Relaxed structures: Pm-3m ScF3(110) on Pm-3m SrTiO3(100)

2 cells of ScF3(110) on 3 of SrTiO3(100), with [001] along [010]; the film is strained by +2.7% and −3.2% in the plane and −0.6% along its normal. The learned potential PET-MAD placed the film on the substrate, for up to three pairs of terminations. DFT then relaxed up to 6 Å on each side of the interface, with the rest of the substrate held and the rest of the film rigid, and the same atoms of each slab alone.

The interface (42 F, 45 O, 14 Sc, 15 Sr and 15 Ti atoms), relaxed in r2SCAN+rVV10:
131
Lattice="3.902 0 0 0 11.7059 0 0 0 51.84" pbc="T T F"
O 1.989 0.035 6.788
O 0.046 1.98 6.794
O 1.989 3.937 6.788
O 0.046 5.881 6.794
O 1.989 7.839 6.788
O 0.046 9.783 6.794
Ti 1.89 1.905 6.882
Ti 1.89 5.806 6.882
Ti 1.89 9.708 6.882
Sr 3.867 3.886 8.622
Sr 3.867 7.787 8.622
Sr 3.867 11.69 8.622
O 1.97 1.957 8.722
O 1.97 5.859 8.722
O 1.97 9.761 8.722
O 1.979 0.001 10.673
Ti 1.908 1.948 10.69
O 0.022 1.952 10.673
O 1.979 3.902 10.673
Ti 1.908 5.85 10.69
O 0.022 5.854 10.673
O 1.979 7.804 10.673
O 0.022 9.756 10.673
Ti 1.908 9.752 10.69
Sr 0 0 12.612
O 1.951 1.951 12.612
Sr 0 3.902 12.612
O 1.951 5.853 12.612
Sr 0 7.804 12.612
O 1.951 9.755 12.612
O 1.951 0 14.563
O 0 1.951 14.563
Ti 1.951 1.951 14.563
O 1.951 3.902 14.563
O 0 5.853 14.563
Ti 1.951 5.853 14.563
O 1.951 7.804 14.563
O 0 9.755 14.563
Ti 1.951 9.755 14.563
Sr 0 0 16.514
O 1.951 1.951 16.514
Sr 0 3.902 16.514
O 1.951 5.853 16.514
Sr 0 7.804 16.514
O 1.951 9.755 16.514
O 1.951 0 18.465
O 0 1.951 18.465
Ti 1.951 1.951 18.465
O 1.951 3.902 18.465
O 0 5.853 18.465
Ti 1.951 5.853 18.465
O 1.951 7.804 18.465
O 0 9.755 18.465
Ti 1.951 9.755 18.465
Sr 0 3.937 20.33
O 1.96 5.907 20.341
O 1.951 1.829 20.429
Sr 3.901 7.827 20.392
Sr 3.894 11.678 20.43
O 1.948 9.79 20.485
O 1.955 3.852 22.102
O 0.01 5.889 22.212
Ti 1.953 5.866 22.324
O 0.002 1.915 22.423
Ti 1.948 1.974 22.355
O 1.956 0.021 22.527
O 1.95 7.827 22.463
Ti 1.921 9.777 22.509
O 3.901 9.755 22.493
Sr 0.033 3.97 23.947
O 1.984 5.538 24.088
Sr 3.869 7.615 24.189
Sr 3.882 0.037 24.339
O 1.938 2.29 24.461
O 1.937 9.88 24.523
F 1.899 7.426 25.645
F 0.139 3.48 26.276
F 3.871 9.233 26.311
F 3.244 1.025 26.423
Sc 2.143 2.719 26.479
Sc 1.926 9.167 26.528
F 1.737 10.789 27.639
F 2.063 4.578 27.712
F 1.448 1.845 28.104
F 1.969 7.833 28.086
F 0.003 6.078 29.072
Sc 1.953 6.043 29.154
F 3.717 0.049 29.312
Sc 1.764 0.234 29.29
F 1.871 1.668 30.631
F 1.871 4.594 30.631
F 1.871 7.521 30.631
F 1.871 10.447 30.631
Sc 1.871 3.131 32.048
F 3.822 3.131 32.048
Sc 1.871 8.984 32.048
F 3.822 8.984 32.048
F 1.871 1.668 33.464
F 1.871 4.594 33.464
F 1.871 7.521 33.464
F 1.871 10.447 33.464
Sc 1.871 0.204 34.881
F 3.822 0.204 34.881
Sc 1.871 6.058 34.881
F 3.822 6.058 34.881
F 1.871 1.668 36.298
F 1.871 4.594 36.298
F 1.871 7.521 36.298
F 1.871 10.447 36.298
Sc 1.871 3.131 37.714
F 3.822 3.131 37.714
Sc 1.871 8.984 37.714
F 3.822 8.984 37.714
F 1.871 1.668 39.131
F 1.871 4.594 39.131
F 1.871 7.521 39.131
F 1.871 10.447 39.131
F 3.824 0.215 40.442
F 3.824 6.068 40.442
Sc 1.873 0.203 40.517
Sc 1.873 6.056 40.517
F 1.871 1.539 42.016
F 1.871 4.736 42.021
F 1.871 7.392 42.016
F 1.871 10.589 42.021
F 3.824 3.175 42.981
F 3.824 9.028 42.981
Sc 1.873 3.125 43.22
Sc 1.873 8.978 43.22
F 1.867 3.031 45.047
F 1.867 8.884 45.047

The strained slab of Pm-3m ScF3(110) alone (42 F and 14 Sc atoms), relaxed in r2SCAN+rVV10:
56
Lattice="3.902 0 0 0 11.7059 0 0 0 33.6" pbc="T T F"
F 1.871 3.032 6.646
F 1.871 8.897 6.645
Sc 1.871 3.118 8.463
Sc 1.871 8.973 8.462
F 3.822 3.147 8.768
F 3.822 8.998 8.767
F 1.871 4.752 9.63
F 1.872 10.605 9.631
F 1.871 1.53 9.676
F 1.872 7.383 9.675
Sc 1.872 0.187 11.163
F 3.823 0.181 11.248
Sc 1.872 6.04 11.162
F 3.823 6.034 11.248
F 1.872 1.65 12.55
F 1.872 4.576 12.55
F 1.872 7.503 12.55
F 1.872 10.429 12.55
Sc 1.872 3.113 13.966
F 3.823 3.113 13.966
Sc 1.872 8.966 13.966
F 3.823 8.966 13.966
F 1.872 1.65 15.383
F 1.872 4.576 15.383
F 1.872 7.503 15.383
F 1.872 10.429 15.383
Sc 1.872 0.186 16.8
F 3.823 0.186 16.8
Sc 1.872 6.039 16.8
F 3.823 6.039 16.8
F 1.872 1.65 18.216
F 1.872 4.576 18.216
F 1.872 7.503 18.216
F 1.872 10.429 18.216
Sc 1.872 3.113 19.633
F 3.823 3.113 19.633
Sc 1.872 8.966 19.633
F 3.823 8.966 19.633
F 1.872 1.65 21.05
F 1.872 4.576 21.05
F 1.872 7.503 21.05
F 1.872 10.429 21.05
Sc 1.874 0.185 22.436
F 3.825 0.197 22.361
Sc 1.874 6.038 22.436
F 3.825 6.05 22.361
F 1.872 1.521 23.935
F 1.872 4.718 23.94
F 1.872 7.374 23.935
F 1.872 10.57 23.94
F 3.826 3.157 24.9
F 3.826 9.01 24.9
Sc 1.874 3.107 25.139
Sc 1.874 8.96 25.139
F 1.869 3.013 26.965
F 1.869 8.866 26.965

The interface (42 F, 45 O, 14 Sc, 15 Sr and 15 Ti atoms), relaxed in r2SCAN+rVV10:
131
Lattice="3.902 0 0 0 11.7059 0 0 0 53.76" pbc="T T F"
O 1.948 1.948 7.098
O 1.948 5.85 7.098
O 1.948 9.752 7.098
Sr 0.004 0.002 7.307
Sr 0.004 3.904 7.307
Sr 0.004 7.806 7.307
O 3.901 1.949 9.044
Ti 1.952 1.952 8.999
O 1.95 3.9 9.043
Ti 1.952 5.854 8.999
O 3.901 5.851 9.044
O 1.95 7.802 9.043
Ti 1.952 9.756 8.999
O 3.901 9.753 9.044
O 1.95 11.704 9.043
O 1.95 1.949 11.01
O 1.95 5.851 11.01
O 1.95 9.753 11.01
Sr 0.002 0.001 11.052
Sr 0.002 3.903 11.052
Sr 0.002 7.805 11.052
O 1.951 0 12.945
O 0 1.951 12.945
Ti 1.951 1.951 12.945
O 1.951 3.902 12.945
O 0 5.853 12.945
Ti 1.951 5.853 12.945
O 1.951 7.804 12.945
O 0 9.755 12.945
Ti 1.951 9.755 12.945
Sr 0 0 14.896
O 1.951 1.951 14.896
Sr 0 3.902 14.896
O 1.951 5.853 14.896
Sr 0 7.804 14.896
O 1.951 9.755 14.896
O 1.951 0 16.847
O 0 1.951 16.847
Ti 1.951 1.951 16.847
O 1.951 3.902 16.847
O 0 5.853 16.847
Ti 1.951 5.853 16.847
O 1.951 7.804 16.847
O 0 9.755 16.847
Ti 1.951 9.755 16.847
Sr 0 0 18.798
O 1.951 1.951 18.798
Sr 0 3.902 18.798
O 1.951 5.853 18.798
Sr 0 7.804 18.798
O 1.951 9.755 18.798
Ti 1.962 1.971 20.738
O 1.947 3.894 20.665
O 3.896 5.864 20.727
Ti 1.989 9.737 20.722
O 3.896 9.773 20.71
O 1.948 0.023 20.805
O 3.894 1.945 20.752
Ti 1.963 5.839 20.776
O 1.947 7.805 20.782
Sr 3.901 3.934 22.628
Sr 0.054 0 22.666
O 1.915 2.167 22.747
O 1.931 5.694 22.69
Sr 0.055 7.725 22.728
O 1.932 9.748 22.66
O 3.874 5.738 24.437
O 1.965 0.045 24.48
O 3.851 2.144 24.545
Ti 2.105 9.729 24.514
O 3.881 9.782 24.474
Ti 2.04 1.795 24.627
O 1.958 7.83 24.601
Ti 2.026 6.01 24.765
O 1.922 5.316 26.401
F 1.885 2.438 26.466
F 1.861 9.927 26.495
Sc 1.892 4.007 27.842
F 3.843 3.808 28.091
Sc 1.86 9.777 28.383
F 3.812 9.729 28.47
F 1.867 8.089 29.313
F 1.868 11.439 29.334
F 1.888 2.482 29.431
F 1.884 5.373 29.438
Sc 1.878 1.112 30.833
F 3.828 0.899 30.879
Sc 1.876 6.776 30.851
F 3.827 6.955 30.881
F 1.876 2.474 32.249
F 1.876 5.401 32.249
F 1.876 8.327 32.249
F 1.876 11.254 32.249
Sc 1.876 3.938 33.666
F 3.827 3.938 33.666
Sc 1.876 9.79 33.666
F 3.827 9.79 33.666
F 1.876 2.474 35.083
F 1.876 5.401 35.083
F 1.876 8.327 35.083
F 1.876 11.254 35.083
Sc 1.876 1.011 36.499
F 3.827 1.011 36.499
Sc 1.876 6.864 36.499
F 3.827 6.864 36.499
F 1.876 2.474 37.916
F 1.876 5.401 37.916
F 1.876 8.327 37.916
F 1.876 11.254 37.916
Sc 1.876 3.938 39.333
F 3.827 3.938 39.333
Sc 1.876 9.79 39.333
F 3.827 9.79 39.333
F 1.876 2.474 40.749
F 1.876 5.401 40.749
F 1.876 8.327 40.749
F 1.876 11.254 40.749
Sc 1.878 1.01 42.135
F 3.829 1.022 42.06
Sc 1.878 6.863 42.135
F 3.829 6.875 42.06
F 1.876 2.346 43.634
F 1.876 5.542 43.64
F 1.876 8.199 43.634
F 1.876 11.395 43.64
F 3.83 3.982 44.599
F 3.83 9.835 44.599
Sc 1.878 3.931 44.838
Sc 1.878 9.784 44.838
F 1.873 3.837 46.665
F 1.873 9.69 46.665
